Trigonal BaLuO6I from first principles

The starting structure is a guess, made by putting other elements into another crystal's structure, and relaxing or resizing it with learned potentials.

Structure relaxed by PBEsol in the program VASP. Also run on that structure: the hybrid HSE06 (VASP). Relaxed separately: the machine-learned potential SevenNet-0.

Computing times, on virtual CPUs of a shared Intel Xeon server
Method | k-points | One run
PBEsol (VASP) | 5×5×4 | not given
r2SCAN (VASP) | 5×5×4 | not given
TASK (GPAW) | 5×5×4 | 6.5 min on 2 CPUs
HSE06 (VASP) | 3×3×3 | not given
SevenNet-0 | n/a | under 1 s on 1 CPU
One run is the wall time to compute the 9-atom cell from scratch, at fixed geometry with those k-points, plus any analysis of its bands, orbitals and charges, which differs between methods. Semilocal runs correct the energies, forces and stresses of HSE06 (VASP) for a coarse k-mesh, and a single run's time leaves them out.

Spin-orbit coupling is left out of the properties listed below, though the crystal holds I. The formation energy's elemental references include the I2 molecule. The HSE06 k-mesh is coarse, which can put its gap about 0.05 eV off.

The crystal is trigonal (P312). Its primitive cell in extended XYZ format, in Å:
9
Lattice="5.5466 0 0 -2.7733 4.8035 0 0 0 5.5163" pbc="T T T"
O 2.098 0.199 3.847
O 4.326 1.717 3.847
O 1.897 2.888 3.847
O 3.65 2.888 1.669
O 3.449 0.199 1.669
O 1.221 1.717 1.669
I 2.773 1.601 2.758
Ba 0 0 0
Lu 0 3.202 2.758

Ba has 6 O at 2.69 Å; Lu has 6 O at 2.21 Å; I has 6 O at 1.90 Å.

Property | PBEsol | HSE06 | SevenNet-0
Band gap (eV) | 2.18 | 4.00 | n/a
Formation energy (eV/atom) | −2.061 | n/a | −2.032
Volume per atom (Å³) | 16.33 | n/a | 16.92
Bulk modulus (GPa) | n/a | n/a | 70
Harmonic-mean electron mass (m_e) | 0.580 | 0.585 | n/a

In PBEsol the gap is indirect; the valence edge is mainly O p; the conduction edge is mainly O p and I s. In GPAW, PBEsol gives a formation energy of −1.875 eV/atom. TASK in the program GPAW disagrees on the harmonic-mean electron mass, giving 0.882 m_e.

At 0 K, SevenNet-0 finds no imaginary vibration in a supercell of 72 atoms.